Relaxed structures from a DFT study of a C dangling bond (backed by three Si) near the interface of nitrided SiO2 on 4H-SiC(11-20)

They can include metastable forms and reference structures, such as a clean host or a free molecule. Learned potentials proposed many of the starting structures, and made any amorphous part.

A periodic cell (C68H3N12O60Si107, charge -1), relaxed in HSE06:
250
Lattice="10.6618 0 0 0 10.0772 0 0.2082 1.0451 27.3764" pbc="T T T"
Si 2.632 0.167 0.619
C 2.721 2.128 0.582
Si 8.012 0.403 0.744
Si 0.948 2.88 0.66
Si 9.951 5.385 0.697
Si 6.199 7.813 0.732
C 6.302 9.687 0.719
Si 6.26 2.85 0.806
Si 4.589 5.28 0.803
Si 0.939 7.84 0.79
N 7.845 2.149 0.93
N 0.873 4.641 0.87
N 6.21 4.6 0.918
N 4.629 7.031 0.926
N 10.015 7.133 0.917
N 1.006 9.601 0.869
C 0.037 2.124 2.146
C 8.933 4.664 2.134
C 3.619 9.654 2.139
Si 0.075 0.234 2.188
Si 5.375 0.259 2.218
Si 3.579 2.74 2.22
Si 8.908 2.773 2.194
C 3.58 4.637 2.236
Si 1.816 5.269 2.221
Si 7.163 5.279 2.217
C 1.878 7.149 2.232
C 7.209 7.167 2.165
Si 3.649 7.747 2.225
Si 8.983 7.794 2.197
C 8.963 9.697 2.166
C 5.342 2.141 2.262
Si 2.719 0.214 3.723
Si 8.069 0.244 3.746
C 2.689 2.113 3.737
Si 0.915 2.747 3.737
Si 9.821 5.279 3.739
Si 6.3 7.794 3.746
C 0.938 9.683 3.749
C 6.287 9.686 3.738
C 8.061 2.147 3.761
Si 6.269 2.762 3.778
C 0.933 4.64 3.758
C 6.284 4.656 3.77
Si 4.494 5.27 3.777
C 4.52 7.17 3.776
C 9.833 7.18 3.759
Si 0.959 7.79 3.767
Si 0.059 0.235 5.294
Si 5.393 0.234 5.284
C 0.047 2.129 5.281
C 5.378 2.13 5.295
Si 3.597 2.746 5.287
Si 8.937 2.757 5.302
C 3.603 4.636 5.297
C 8.938 4.647 5.279
Si 1.827 5.269 5.297
Si 7.165 5.279 5.303
C 1.844 7.166 5.293
C 7.178 7.173 5.281
Si 3.622 7.792 5.302
Si 8.951 7.796 5.297
C 3.614 9.681 5.266
C 8.945 9.684 5.282
C 2.714 2.128 6.821
C 8.045 2.132 6.831
Si 0.939 2.752 6.826
Si 6.268 2.756 6.834
C 0.941 4.641 6.826
C 6.274 4.645 6.83
Si 4.497 5.272 6.835
Si 9.831 5.276 6.825
C 4.506 7.168 6.83
C 9.839 7.169 6.822
Si 0.952 7.792 6.83
Si 6.281 7.794 6.822
C 0.947 9.681 6.827
C 6.278 9.683 6.814
Si 2.722 10.312 6.819
Si 8.054 10.315 6.826
C 7.174 7.169 8.344
C 3.61 9.684 8.347
C 5.378 2.131 8.354
C 10.711 2.128 8.356
Si 3.603 2.753 8.371
Si 8.936 2.752 8.374
C 3.607 4.643 8.36
C 8.939 4.641 8.356
Si 1.832 5.273 8.365
Si 7.165 5.277 8.367
C 1.843 7.167 8.35
Si 3.618 7.795 8.371
Si 8.948 7.793 8.36
C 8.945 9.682 8.355
Si 5.386 10.314 8.356
Si 10.721 10.311 8.376
C 2.71 2.129 9.903
C 8.041 2.129 9.904
Si 0.934 2.747 9.903
Si 6.264 2.755 9.896
C 0.939 4.637 9.89
C 6.274 4.645 9.893
Si 4.499 5.277 9.901
Si 9.826 5.269 9.9
C 4.513 7.172 9.897
C 9.844 7.164 9.88
Si 0.96 7.791 9.892
Si 6.287 7.796 9.886
C 0.949 9.679 9.912
C 6.28 9.683 9.874
Si 2.727 10.309 9.907
Si 8.056 10.311 9.901
C 5.38 2.138 11.415
C 10.703 2.122 11.429
C 3.62 4.647 11.424
C 8.924 4.633 11.435
Si 1.839 5.264 11.425
Si 7.151 5.28 11.437
C 1.855 7.169 11.401
C 7.183 7.175 11.403
Si 8.967 7.796 11.418
C 3.605 9.695 11.427
C 8.949 9.687 11.428
Si 5.392 10.31 11.419
Si 8.92 2.737 11.459
Si 3.589 2.752 11.458
Si 3.638 7.803 11.453
Si 10.727 10.3 11.475
Si 9.851 5.279 12.943
C 9.897 7.163 12.937
C 6.306 9.69 12.943
C 2.665 2.136 13.018
C 8.019 2.119 13.026
Si 0.899 2.711 12.996
Si 6.242 2.754 12.981
C 0.933 4.62 12.961
C 6.267 4.649 13.005
Si 4.481 5.29 12.992
C 4.554 7.161 13.005
Si 1.008 7.788 12.963
Si 6.31 7.8 12.962
Si 8.068 10.289 13
C 0.955 9.672 13.06
Si 2.737 10.314 13.051
N 5.215 2.135 14.244
N 2.024 7.107 14.214
N 7.333 7.131 14.245
N 10.576 1.997 14.302
N 3.491 4.614 14.29
N 9.019 9.571 14.325
Si 1.898 5.38 14.387
Si 7.245 5.379 14.443
Si 8.939 7.813 14.407
Si 5.273 10.423 14.367
Si 8.998 2.757 14.513
Si 3.635 2.851 14.455
C 9.002 4.662 14.526
Si 3.583 7.904 14.473
C 3.647 9.693 14.456
Si 10.612 10.321 14.545
O 6.338 10.122 15.558
O 0.922 5.161 15.702
O 9.641 7.107 15.72
H 8.424 2.27 15.784
O 6.473 4.947 15.797
Si 9.988 5.504 15.883
O 4.196 7.309 15.875
O 3.119 2.562 15.989
O 0.4 9.91 16.085
O 4.154 4.699 17.118
Si 6.372 10.024 17.131
Si 5.733 5.068 17.206
Si 3.329 3.342 17.393
O 9.554 5.073 17.387
Si 4.627 7.607 17.389
O 5.137 9.118 17.627
O 7.753 9.356 17.586
Si 0.529 9.99 17.7
O 6.397 1.416 17.764
O 5.826 6.576 17.758
O 0.409 1.46 18.125
O 1.907 3.603 18.096
O 6.402 4.011 18.225
O 1.929 9.44 18.289
O 3.416 7.346 18.434
O 4.213 2.526 18.492
O 10.065 9.184 18.566
Si 5.818 2.58 18.683
Si 0.945 2.682 19.005
Si 9.873 5.035 18.962
Si 8.513 9.31 18.994
O 0.435 6.044 19.314
Si 2.741 8.503 19.323
O 10.312 3.551 19.425
O 7.899 8.05 19.801
O 8.62 5.514 19.882
O 8.25 10.609 19.94
O 3.936 9.3 20.063
O 6.292 2.352 20.2
O 1.786 2.193 20.296
O 1.8 7.89 20.498
Si 0.664 6.783 20.734
Si 8.439 6.879 20.75
Si 7.188 1.232 20.94
O 9.907 7.397 21.23
O 6.129 10.179 21.448
Si 4.552 9.79 21.459
O 3.724 1.04 21.825
Si 2.341 1.847 21.75
O 1.03 5.711 21.901
O 7.473 6.633 22.018
O 8.034 1.989 22.105
O 1.171 0.989 22.487
O 4.313 8.61 22.541
O 2.665 3.164 22.642
O 9.674 4.127 22.664
O 6.999 4.24 22.945
Si 8.313 3.288 23.033
Si 0.18 5.163 23.166
Si 6.848 5.82 23.281
O 5.313 6.331 23.547
Si 4.94 7.904 23.84
O 10.193 6.372 23.991
O 6.393 8.543 24.076
Si 1.018 10.858 24.079
Si 2.321 3.397 24.202
O 1.207 4.546 24.24
O 1.895 9.6 24.542
O 10.132 10.74 24.451
O 8.562 2.786 24.56
O 7.699 6.004 24.657
O 1.648 2.069 24.828
O 7.56 10.524 25.032
O 3.596 3.753 25.112
Si 9.104 6.668 25.124
O 3.998 8.239 25.128
O 8.888 8.266 25.065
Si 8.885 1.344 25.201
Si 7.432 8.937 25.216
Si 2.843 9.182 25.779
Si 4.041 3.994 26.643
O 9.538 6.134 26.59
O 6.908 8.406 26.64
O 3.386 10.494 26.627
O 9.156 1.339 26.786
H 0.42 3.619 26.797
O 1.888 8.375 26.806
O 5.591 3.474 26.852
O 4.115 5.618 26.869
H 5.971 11.077 27.206

A periodic cell (C68H3N12O60Si107, charge +1), relaxed in HSE06:
250
Lattice="10.6618 0 0 0 10.0772 0 0.2082 1.0451 27.3764" pbc="T T T"
Si 2.63 0.17 0.613
C 2.721 2.13 0.581
Si 8.011 0.404 0.738
Si 0.948 2.882 0.652
Si 9.95 5.387 0.691
Si 6.196 7.816 0.725
C 6.3 9.69 0.718
Si 6.261 2.853 0.799
Si 4.588 5.283 0.795
Si 0.936 7.843 0.785
N 7.845 2.15 0.932
N 0.871 4.642 0.871
N 6.208 4.602 0.918
N 4.628 7.033 0.93
N 10.014 7.134 0.92
N 1.005 9.604 0.873
C 0.037 2.127 2.147
C 8.932 4.667 2.135
C 3.617 9.658 2.142
Si 0.073 0.239 2.182
Si 5.373 0.263 2.21
Si 3.578 2.743 2.211
Si 8.908 2.777 2.186
C 3.578 4.64 2.235
Si 1.816 5.273 2.213
Si 7.163 5.284 2.209
C 1.876 7.153 2.233
C 7.206 7.17 2.166
Si 3.646 7.751 2.219
Si 8.981 7.798 2.191
C 8.961 9.7 2.168
C 5.341 2.145 2.261
Si 2.716 0.218 3.715
Si 8.067 0.248 3.737
C 2.689 2.116 3.738
Si 0.914 2.751 3.727
Si 9.82 5.283 3.728
Si 6.298 7.797 3.736
C 6.285 9.69 3.739
C 8.06 2.15 3.762
Si 6.269 2.767 3.768
C 0.931 4.644 3.758
C 6.282 4.66 3.77
Si 4.493 5.274 3.766
C 4.518 7.174 3.778
C 9.831 7.183 3.76
Si 0.956 7.793 3.758
C 0.937 9.686 3.752
Si 0.057 0.24 5.284
Si 5.392 0.239 5.272
C 0.046 2.133 5.283
C 5.377 2.133 5.296
Si 3.597 2.75 5.274
Si 8.936 2.762 5.291
C 3.601 4.64 5.297
C 8.937 4.651 5.279
Si 1.825 5.273 5.285
Si 7.164 5.283 5.291
C 1.842 7.17 5.294
C 7.176 7.177 5.282
Si 3.619 7.796 5.292
Si 8.949 7.8 5.286
C 3.613 9.685 5.274
C 8.943 9.688 5.284
C 2.712 2.132 6.825
C 8.044 2.137 6.832
Si 0.937 2.757 6.813
Si 6.268 2.761 6.819
C 0.94 4.645 6.826
C 6.272 4.65 6.829
Si 4.496 5.276 6.821
Si 9.829 5.28 6.812
C 4.505 7.172 6.832
C 9.837 7.174 6.824
Si 0.949 7.796 6.817
Si 6.28 7.799 6.809
C 0.946 9.685 6.831
C 6.276 9.687 6.816
Si 2.717 10.319 6.809
Si 8.053 10.321 6.814
C 7.173 7.174 8.345
Si 8.948 7.797 8.347
Si 5.388 10.322 8.34
C 5.377 2.137 8.355
C 10.711 2.133 8.359
Si 3.603 2.76 8.355
Si 8.935 2.759 8.36
C 3.604 4.647 8.361
C 8.938 4.647 8.357
Si 1.829 5.277 8.351
Si 7.165 5.281 8.351
C 1.841 7.172 8.353
Si 3.614 7.794 8.356
C 3.612 9.685 8.364
C 8.944 9.686 8.357
Si 10.716 10.318 8.362
C 2.709 2.136 9.911
C 8.042 2.136 9.907
Si 0.928 2.756 9.892
Si 6.268 2.764 9.876
C 0.937 4.643 9.891
C 6.273 4.651 9.892
Si 4.501 5.277 9.882
Si 9.823 5.274 9.888
C 4.515 7.174 9.896
C 9.842 7.17 9.883
Si 0.956 7.791 9.877
Si 6.29 7.799 9.871
C 0.944 9.683 9.922
C 6.283 9.688 9.872
Si 2.709 10.326 9.885
Si 8.058 10.321 9.886
C 10.703 2.127 11.433
C 5.381 2.15 11.415
Si 8.919 2.748 11.449
Si 3.595 2.768 11.44
C 8.924 4.641 11.438
C 3.617 4.657 11.424
Si 1.829 5.263 11.414
Si 7.153 5.285 11.421
C 1.854 7.172 11.405
C 7.182 7.181 11.402
Si 3.633 7.78 11.429
Si 8.97 7.795 11.411
C 3.637 9.679 11.436
C 8.938 9.687 11.434
Si 5.413 10.332 11.392
Si 10.712 10.312 11.462
Si 9.839 5.282 12.947
C 9.893 7.17 12.942
Si 0.995 7.781 12.949
C 6.305 9.684 12.927
Si 2.662 10.368 12.946
C 8.022 2.129 13.032
C 2.667 2.151 13.033
Si 0.877 2.722 12.999
Si 6.259 2.782 12.954
C 0.927 4.62 12.96
C 6.269 4.667 13.003
Si 4.479 5.268 12.98
C 4.568 7.167 12.993
Si 6.34 7.786 12.959
Si 8.099 10.306 13.005
C 0.946 9.673 13.074
N 5.231 2.155 14.239
N 2.012 7.09 14.215
C 3.79 9.596 14.188
N 10.572 2.004 14.31
N 3.486 4.623 14.295
N 7.334 7.139 14.256
N 9.021 9.579 14.337
Si 1.868 5.354 14.393
Si 8.946 7.815 14.421
Si 5.418 10.508 14.358
Si 8.993 2.772 14.53
Si 3.643 2.877 14.471
C 8.999 4.672 14.536
Si 7.246 5.382 14.457
Si 3.58 7.751 14.468
Si 10.603 10.335 14.575
O 6.334 10.096 15.587
O 0.914 5.153 15.708
O 9.653 7.113 15.725
H 8.415 2.272 15.793
O 6.448 4.945 15.786
Si 9.979 5.505 15.913
O 4.144 7.383 15.918
O 3.17 2.508 15.99
O 0.458 9.905 16.076
O 4.151 4.68 17.098
Si 5.729 5.058 17.214
Si 6.385 10.027 17.182
Si 3.342 3.318 17.414
O 9.545 5.075 17.402
Si 4.623 7.615 17.451
O 5.119 9.139 17.625
O 7.755 9.344 17.605
O 6.403 1.441 17.733
O 5.825 6.578 17.732
Si 0.538 9.971 17.722
O 0.413 1.441 18.123
O 1.905 3.566 18.067
O 6.406 4.016 18.23
O 1.947 9.411 18.274
O 4.232 2.517 18.505
O 3.421 7.332 18.476
O 10.066 9.156 18.548
Si 5.84 2.581 18.706
Si 0.947 2.664 19.016
Si 9.872 5.027 18.988
Si 8.523 9.284 19.022
O 0.434 6.035 19.326
O 10.313 3.535 19.412
Si 2.734 8.499 19.364
O 7.893 8.019 19.793
O 8.612 5.494 19.894
O 8.264 10.589 19.95
O 3.937 9.299 20.073
O 6.327 2.337 20.201
O 1.802 2.181 20.289
O 1.776 7.896 20.514
Si 0.652 6.774 20.757
Si 8.426 6.858 20.771
Si 7.207 1.214 20.968
O 9.892 7.392 21.232
O 6.135 10.166 21.444
Si 4.555 9.787 21.481
O 3.737 1.047 21.822
Si 2.346 1.844 21.76
O 1.025 5.701 21.91
O 7.454 6.62 22.024
O 8.047 1.976 22.12
O 1.178 0.978 22.481
O 4.309 8.603 22.548
O 2.658 3.168 22.638
O 9.675 4.118 22.667
O 6.997 4.226 22.949
Si 8.316 3.283 23.05
Si 0.177 5.152 23.182
Si 6.835 5.804 23.296
O 5.303 6.32 23.557
Si 4.938 7.894 23.851
O 10.185 6.366 23.992
O 6.391 8.536 24.074
Si 1.019 10.851 24.078
Si 2.322 3.394 24.204
O 1.208 4.543 24.253
O 10.132 10.735 24.446
O 1.897 9.594 24.54
O 8.565 2.783 24.575
O 7.693 5.994 24.665
O 1.651 2.063 24.823
O 7.559 10.521 25.035
O 3.6 3.747 25.108
Si 9.098 6.663 25.126
O 3.999 8.234 25.138
O 8.885 8.261 25.067
Si 8.888 1.336 25.203
Si 7.43 8.934 25.214
Si 2.842 9.178 25.779
Si 4.043 3.994 26.636
O 9.534 6.129 26.593
O 6.905 8.402 26.64
O 3.385 10.491 26.631
O 9.162 1.331 26.791
H 0.414 3.617 26.795
O 1.887 8.374 26.809
O 5.591 3.473 26.852
O 4.113 5.618 26.868
H 5.971 11.081 27.203

A periodic cell (C136H8N24O120Si214), relaxed in HSE06:
502
Lattice="10.6618 10.0772 0 -10.6618 10.0772 0 0.2082 1.0451 27.3764" pbc="T T T"
Si -8.03 10.246 0.617
Si 2.632 10.246 0.617
C -7.94 12.207 0.582
C 2.722 12.207 0.582
Si 0.949 2.881 0.657
Si -0.711 5.387 0.695
Si -4.464 7.815 0.729
Si 6.198 7.815 0.729
C -4.36 9.689 0.719
C 6.301 9.689 0.719
Si -2.65 10.481 0.742
Si 8.012 10.481 0.742
Si 0.949 12.959 0.657
Si -0.711 15.464 0.695
Si 4.59 5.282 0.8
Si 0.938 7.842 0.788
Si -4.401 12.929 0.803
Si 6.261 12.929 0.803
Si 4.59 15.36 0.8
Si 0.938 17.919 0.788
N -4.452 4.602 0.918
N 0.873 4.642 0.87
N -6.033 7.033 0.928
N 4.629 7.033 0.928
N -0.647 7.134 0.918
N -9.656 9.603 0.871
N 1.006 9.603 0.871
N -2.816 12.227 0.932
N 7.845 12.227 0.932
N -4.452 14.679 0.918
N 0.873 14.719 0.87
N -0.647 17.211 0.918
C 0.038 2.126 2.147
C -1.729 4.666 2.135
C -7.043 9.656 2.141
C 3.618 9.656 2.141
C 0.038 12.204 2.147
C -1.729 14.744 2.135
Si 0.075 0.237 2.186
Si -1.753 2.776 2.191
C 3.58 4.639 2.236
Si -3.498 5.282 2.213
Si 1.817 5.271 2.217
C -3.454 7.169 2.166
C 1.878 7.151 2.233
C 7.208 7.169 2.166
Si -7.013 7.75 2.223
Si 3.649 7.75 2.223
Si -1.679 7.797 2.194
C -1.699 9.699 2.167
C 8.962 9.699 2.167
Si -5.287 10.339 2.215
Si 0.075 10.314 2.186
Si 5.375 10.339 2.215
Si -7.082 12.819 2.217
Si 3.579 12.819 2.217
Si -1.753 12.853 2.191
C 3.58 14.716 2.236
Si 1.817 15.348 2.217
Si -3.498 15.359 2.213
C 1.878 17.229 2.233
Si -1.679 17.874 2.194
C -5.319 12.221 2.262
C 5.342 12.221 2.262
Si 0.916 2.75 3.732
Si -0.841 5.282 3.734
Si -4.362 7.796 3.741
Si 6.3 7.796 3.741
C -4.375 9.689 3.739
C 6.286 9.689 3.739
Si -7.944 10.293 3.72
Si -2.594 10.324 3.742
Si 2.718 10.293 3.72
Si 8.068 10.324 3.742
C -7.972 12.192 3.738
C 2.69 12.192 3.738
Si 0.916 12.827 3.732
Si -0.841 15.359 3.734
C 0.933 4.643 3.758
C -4.378 4.659 3.77
Si 4.494 5.273 3.772
C -6.142 7.173 3.777
C -0.829 7.182 3.759
C 4.52 7.173 3.777
Si 0.958 7.792 3.763
C -9.724 9.685 3.751
C 0.938 9.685 3.751
C -2.601 12.226 3.761
C 8.061 12.226 3.761
Si -4.392 12.843 3.773
Si 6.27 12.843 3.773
C -4.378 14.736 3.77
C 0.933 14.72 3.758
Si 4.494 15.35 3.772
C -0.829 17.259 3.759
Si 0.958 17.869 3.763
Si 0.059 0.238 5.289
C 0.047 2.131 5.282
Si -1.725 2.76 5.296
C -1.724 4.65 5.279
C 3.603 4.639 5.297
Si -3.497 5.282 5.297
Si 1.827 5.272 5.291
C -3.484 7.176 5.282
C 1.844 7.169 5.293
C 7.178 7.176 5.282
Si -7.041 7.795 5.297
Si -1.711 7.799 5.291
Si 3.621 7.795 5.297
C -7.048 9.684 5.27
C -1.717 9.688 5.283
C 3.614 9.684 5.27
C 8.945 9.688 5.283
Si -5.269 10.315 5.278
Si 0.059 10.316 5.289
Si 5.393 10.315 5.278
C -5.283 12.21 5.295
C 0.047 12.209 5.282
C 5.379 12.21 5.295
Si -7.064 12.826 5.281
Si -1.725 12.837 5.296
Si 3.598 12.826 5.281
C -1.724 14.727 5.279
C 3.603 14.716 5.297
Si 1.826 15.349 5.291
Si -3.497 15.359 5.297
C 1.844 17.246 5.293
Si -1.711 17.876 5.291
Si 0.939 2.755 6.819
C -4.388 4.648 6.829
C 0.941 4.644 6.826
Si -0.831 5.279 6.818
Si 4.497 5.275 6.828
C -6.156 7.171 6.831
C -0.823 7.173 6.823
C 4.506 7.172 6.831
Si -4.381 7.798 6.815
Si 0.952 7.795 6.823
Si 6.281 7.798 6.815
C -9.715 9.684 6.829
C -4.385 9.686 6.815
C 0.947 9.684 6.829
C 6.277 9.686 6.815
Si -7.941 10.315 6.816
Si -2.608 10.319 6.82
Si 2.721 10.315 6.816
Si 8.054 10.319 6.82
C -7.948 12.208 6.823
C -2.616 12.213 6.831
C 2.714 12.208 6.823
C 8.046 12.213 6.831
Si -4.393 12.837 6.826
Si 0.939 12.833 6.819
Si 6.269 12.837 6.826
C -4.388 14.726 6.829
C 0.941 14.721 6.826
Si -0.831 15.356 6.818
Si 4.497 15.353 6.828
C -0.823 17.25 6.823
Si 0.952 17.872 6.823
C -3.488 7.174 8.344
C 7.174 7.174 8.344
Si -5.275 10.319 8.348
Si 5.387 10.319 8.348
C 0.05 2.131 8.357
Si -1.726 2.757 8.366
C -1.723 4.645 8.355
C 3.606 4.646 8.36
Si -3.497 5.281 8.358
Si 1.831 5.277 8.357
C 1.842 7.171 8.351
Si -7.045 7.797 8.363
Si -1.713 7.796 8.353
Si 3.616 7.797 8.363
C -7.051 9.687 8.357
C -1.717 9.685 8.356
C 3.61 9.687 8.357
C 8.945 9.685 8.356
Si 0.058 10.316 8.37
C -5.283 12.213 8.354
C 0.05 12.208 8.357
C 5.379 12.213 8.354
Si -7.058 12.835 8.363
Si -1.726 12.834 8.366
Si 3.603 12.835 8.363
C -1.723 14.723 8.355
C 3.606 14.723 8.36
Si -3.497 15.358 8.358
Si 1.831 15.354 8.357
C 1.842 17.248 8.351
Si -1.713 17.873 8.353
Si 0.058 20.393 8.37
Si 0.932 2.752 9.897
C 0.939 4.641 9.89
C -4.388 4.65 9.892
Si -0.837 5.273 9.893
Si 4.5 5.28 9.89
C -6.148 7.177 9.898
C -0.819 7.169 9.881
C 4.514 7.177 9.898
Si -4.373 7.8 9.877
Si 0.958 7.793 9.884
Si 6.289 7.8 9.877
C -9.713 9.683 9.917
C -4.382 9.687 9.875
C 0.949 9.683 9.917
C 6.28 9.688 9.875
Si -7.938 10.315 9.902
Si -2.605 10.318 9.893
Si 2.724 10.315 9.902
Si 8.056 10.318 9.893
C -7.951 12.21 9.908
C -2.62 12.211 9.904
C 2.711 12.21 9.908
C 8.042 12.211 9.904
Si -4.396 12.839 9.884
Si 0.932 12.829 9.897
Si 6.266 12.839 9.884
C -4.388 14.727 9.892
C 0.939 14.718 9.89
Si -0.837 15.351 9.893
Si 4.5 15.357 9.89
C -0.819 17.246 9.881
Si 0.958 17.87 9.884
C 0.041 2.127 11.43
C -1.738 4.639 11.435
C 3.62 4.655 11.424
Si -3.51 5.285 11.427
Si 1.835 5.266 11.418
C -3.479 7.181 11.403
C 1.855 7.173 11.402
C 7.182 7.181 11.403
Si -7.028 7.797 11.439
Si -1.694 7.798 11.413
Si 3.634 7.797 11.439
C -7.048 9.695 11.445
C -1.719 9.69 11.431
C 3.614 9.695 11.445
C 8.943 9.69 11.431
Si -5.262 10.323 11.404
Si 5.4 10.323 11.404
C -5.281 12.224 11.412
C 0.041 12.204 11.43
C 5.381 12.224 11.412
Si -7.069 12.841 11.448
Si 3.592 12.841 11.448
C -1.738 14.716 11.435
C 3.62 14.732 11.424
Si 1.835 15.343 11.418
Si -3.51 15.362 11.427
C 1.855 17.25 11.402
Si -1.694 17.875 11.413
Si -1.742 2.745 11.452
Si 0.057 10.307 11.468
Si -1.742 12.822 11.452
Si 0.057 20.384 11.468
Si -0.816 5.283 12.943
C -0.767 7.169 12.938
C -4.364 9.692 12.941
C 6.298 9.692 12.941
Si -0.816 15.36 12.943
C -0.767 17.246 12.938
Si 0.89 2.718 12.995
C 0.931 4.623 12.96
Si 4.482 5.288 12.982
C -6.103 7.171 13.002
C 4.559 7.171 13.002
Si -4.338 7.796 12.958
Si 1.001 7.788 12.955
Si 6.324 7.796 12.958
Si -7.954 10.336 12.99
Si -2.587 10.298 12.997
Si 2.708 10.336 12.99
Si 8.075 10.298 12.997
C -7.997 12.22 13.026
C -2.643 12.203 13.027
C 2.665 12.22 13.026
C 8.019 12.203 13.027
Si -4.412 12.847 12.965
Si 0.889 12.796 12.995
Si 6.25 12.847 12.965
C -4.395 14.737 13.003
C 0.931 14.7 12.96
C 6.267 14.737 13.003
Si 4.482 15.366 12.982
Si 1 17.865 12.955
C 0.953 9.676 13.067
C 0.953 19.754 13.067
N 2.02 7.104 14.214
N -5.441 12.218 14.236
N 5.221 12.218 14.236
N 2.02 17.181 14.214
N -0.089 2.002 14.304
N 3.49 4.625 14.291
N -3.33 7.137 14.25
N -1.647 9.577 14.33
N 9.015 9.577 14.33
N -0.089 12.079 14.304
N 3.49 14.702 14.291
N -3.33 17.214 14.25
Si -3.416 5.382 14.446
Si 1.883 5.372 14.387
Si -1.72 7.815 14.412
Si -5.314 10.457 14.355
Si 5.348 10.457 14.355
Si 1.883 15.449 14.387
Si -3.416 15.459 14.446
Si -1.72 17.893 14.412
Si -1.668 2.767 14.517
C -1.661 4.669 14.529
Si -7.071 7.822 14.461
Si 3.59 7.822 14.461
C -7.01 9.687 14.463
C 3.652 9.687 14.463
Si -1.668 12.844 14.517
Si -7.019 12.951 14.452
Si 3.643 12.951 14.452
C -1.661 14.747 14.529
Si -0.062 10.33 14.552
Si -0.062 20.407 14.552
H -7.519 10.042 15.368
H 3.143 10.042 15.368
O -4.323 10.121 15.575
O 6.339 10.121 15.575
O 0.919 5.162 15.703
O -1.016 7.113 15.721
O 0.919 15.239 15.703
O -1.016 17.19 15.721
O -4.198 4.945 15.791
H -2.243 12.351 15.786
H 8.419 12.351 15.786
O -4.198 15.022 15.791
Si -0.679 5.507 15.895
O -6.494 7.327 15.895
O 4.168 7.327 15.895
Si -0.679 15.584 15.895
O -7.512 12.606 15.982
O 3.15 12.606 15.982
O 0.438 9.913 16.076
O 0.438 19.991 16.076
O 4.155 4.684 17.105
O 4.155 14.761 17.105
Si -4.284 10.018 17.156
Si 6.378 10.018 17.156
Si -4.927 15.133 17.208
Si 5.734 15.133 17.208
O -1.111 5.077 17.393
Si -6.038 7.598 17.416
Si 4.623 7.598 17.416
Si -7.325 13.403 17.398
Si 3.337 13.403 17.398
O -1.111 15.154 17.393
O -5.544 9.122 17.608
O 5.118 9.122 17.608
O -2.914 9.335 17.598
O 7.748 9.335 17.598
O -4.836 6.569 17.75
O 5.826 6.569 17.75
Si 0.527 9.978 17.71
Si 0.527 20.056 17.71
O -4.261 11.491 17.764
O 6.401 11.491 17.764
O 0.411 1.447 18.128
O 1.907 3.578 18.074
O 0.411 11.524 18.128
O 1.907 13.655 18.074
O -4.257 14.081 18.225
O 6.405 14.081 18.225
O -8.724 9.419 18.269
O 1.938 9.419 18.269
O 3.417 7.334 18.454
O -6.44 12.591 18.492
O 4.222 12.591 18.492
O 3.417 17.411 18.454
O -0.601 9.168 18.555
O -0.601 19.245 18.555
Si -4.834 12.652 18.698
Si 5.827 12.652 18.698
Si 0.947 2.672 19.01
Si -0.789 5.032 18.973
Si -2.148 9.294 19.011
Si 8.513 9.294 19.011
Si 0.947 12.75 19.01
Si -0.789 15.109 18.973
O 0.436 6.039 19.32
Si -7.925 8.498 19.339
Si 2.736 8.498 19.339
O 0.436 16.116 19.32
O -0.348 3.544 19.416
O -0.348 13.621 19.416
O -2.768 8.033 19.803
O -2.768 18.111 19.803
O -2.044 5.503 19.888
O -2.409 10.598 19.943
O 8.253 10.598 19.943
O -2.044 15.581 19.888
O -6.727 9.3 20.063
O 3.935 9.3 20.063
O -4.357 12.423 20.206
O 6.304 12.423 20.206
O -8.866 12.266 20.292
O 1.796 12.266 20.292
O 1.785 7.896 20.503
O 1.785 17.973 20.503
Si 0.658 6.778 20.746
Si 0.658 16.855 20.746
Si -2.229 6.866 20.764
Si -2.229 16.943 20.764
Si -3.467 11.299 20.955
Si 7.195 11.299 20.955
O -0.762 7.394 21.232
O -0.762 17.471 21.232
O -4.532 10.17 21.444
O 6.13 10.17 21.444
Si -6.11 9.785 21.468
Si 4.552 9.785 21.468
O -6.934 11.117 21.822
O 3.728 11.117 21.822
Si -8.319 11.923 21.756
Si 2.343 11.923 21.756
O 1.028 5.706 21.906
O 1.028 15.783 21.906
O -3.197 6.622 22.024
O -3.197 16.699 22.024
O -2.622 12.058 22.112
O 8.04 12.058 22.112
O -6.351 8.601 22.54
O 4.311 8.601 22.54
O -9.489 11.062 22.484
O 1.173 11.062 22.484
O -7.998 13.242 22.641
O 2.664 13.242 22.641
O -0.987 4.121 22.664
O -0.987 14.198 22.664
O -3.664 14.308 22.949
O 6.997 14.308 22.949
Si -2.346 3.284 23.042
Si -2.346 13.361 23.042
Si 0.178 5.157 23.174
Si 0.178 15.234 23.174
Si -3.821 5.809 23.292
Si -3.821 15.886 23.292
O -5.355 6.324 23.553
O 5.307 6.324 23.553
Si -5.724 7.897 23.845
Si 4.938 7.897 23.845
O -0.475 6.367 23.992
O -0.475 16.444 23.992
O -4.271 8.54 24.074
O 6.391 8.54 24.074
Si -9.643 10.855 24.079
Si 1.019 10.855 24.079
Si 2.323 3.396 24.204
O 1.208 4.543 24.245
Si 2.323 13.473 24.204
O 1.208 14.621 24.245
O -0.529 10.736 24.45
O 10.132 10.736 24.45
O -8.764 9.598 24.539
O 1.897 9.597 24.539
O -2.096 12.861 24.567
O 8.566 12.861 24.567
O -2.966 5.997 24.664
O -2.966 16.074 24.664
O -9.011 12.143 24.826
O 1.65 12.143 24.826
O -3.102 10.522 25.031
O 7.56 10.522 25.031
Si -1.562 6.665 25.126
O -6.664 8.237 25.131
O 3.998 8.237 25.131
O -1.778 8.262 25.063
O -7.063 13.828 25.111
O 3.598 13.828 25.111
Si -1.562 16.742 25.126
O -1.778 18.339 25.063
Si -3.232 8.935 25.214
Si 7.43 8.935 25.214
Si -1.775 11.416 25.203
Si 8.887 11.416 25.203
Si -7.819 9.181 25.779
Si 2.843 9.181 25.779
O -1.125 6.132 26.592
O -3.756 8.405 26.639
O 6.906 8.405 26.639
O -7.276 10.493 26.629
O 3.385 10.493 26.629
Si -6.619 14.071 26.641
Si 4.043 14.071 26.641
O -1.125 16.21 26.592
H 0.418 3.619 26.797
O 1.887 8.376 26.807
O -1.504 11.411 26.789
O 9.158 11.411 26.789
H 0.418 13.696 26.797
O 1.887 18.453 26.807
O 4.114 5.619 26.869
O -5.07 13.551 26.852
O 5.592 13.551 26.852
O 4.114 15.696 26.869
H -4.691 11.079 27.205
H 5.971 11.079 27.205
